Relaxed surfaces of VC (Fm-3m)

Miller indices refer to the conventional cell with roughly a = 4.1 Å. A slab's termination, or an adsorbate's site, needn't be the most stable one. Unless it was free, the lattice is the bulk crystal's, which may come from another functional.

A (100) slab (7 C and 7 V atoms), relaxed in r2SCAN:
14
Lattice="2.9306 0 0 0 2.9306 0 0 0 26.9933" pbc="T T F"
C 1.465 1.465 7.239
V 0 0 7.415
C 0 0 9.33
V 1.465 1.465 9.404
V 0 0 11.403
C 1.465 1.465 11.436
C 0 0 13.497
V 1.465 1.465 13.497
V 0 0 15.59
C 1.465 1.465 15.558
V 1.465 1.465 17.59
C 0 0 17.663
V 0 0 19.578
C 1.465 1.465 19.754
